Relaxed structures: YH2Cl

The amount of Se in YH2Cl was varied, by putting it in place of one Cl atom in cells of 48, 32 and 16 atoms. In each cell the atoms and the lattice relaxed.

YH2Cl (P6/mmm), relaxed in WC (Quantum ESPRESSO):
{"group": "P6/mmm", "cell": {"a": 3.805, "c": 5.214}, "sites": [["Cl", "1a", 0, 0, 0], ["H", "2d", "1/3", "2/3", 0.5], ["Y", "1b", 0, 0, 0.5]]}

Se substituting for Cl in YH2Cl (P6/mmm), 25% Se, spin-polarized, relaxed in r2SCAN (VASP):
{"group": "Fmmm", "cell": {"a": 7.677, "b": 10.619, "c": 13.372}, "sites": [["Cl", "4b", 0, 0, 0.5], ["Cl", "8d", 0.25, 0, 0.25], ["H", "16j", 0.25, 0.25, 0.0845], ["H", "16m", 0, 0.2406, 0.3324], ["Se", "4a", 0, 0, 0], ["Y", "8f", 0.25, 0.25, 0.25], ["Y", "8h", 0, 0.2466, 0.5]]}

Se substituting for Cl in YH2Cl (P6/mmm), 25% Se, spin-polarized, relaxed in PBEsol (VASP):
{"group": "Fmmm", "cell": {"a": 7.625, "b": 10.514, "c": 13.224}, "sites": [["Cl", "4b", 0, 0, 0.5], ["Cl", "8d", 0.25, 0, 0.25], ["H", "16j", 0.25, 0.25, 0.0843], ["H", "16m", 0, 0.2423, 0.3324], ["Se", "4a", 0, 0, 0], ["Y", "8f", 0.25, 0.25, 0.25], ["Y", "8h", 0, 0.2461, 0.5]]}

Se substituting for Cl in YH2Cl (P6/mmm), 25% Se, spin-polarized, relaxed in WC (Quantum ESPRESSO):
{"group": "Fmmm", "cell": {"a": 7.622, "b": 10.521, "c": 13.218}, "sites": [["Cl", "4b", 0, 0, 0.5], ["Cl", "8d", 0.25, 0, 0.25], ["H", "16j", 0.25, 0.25, 0.0843], ["H", "16m", 0, 0.2422, 0.3324], ["Se", "4a", 0, 0, 0], ["Y", "8f", 0.25, 0.25, 0.25], ["Y", "8h", 0, 0.2461, 0.5]]}
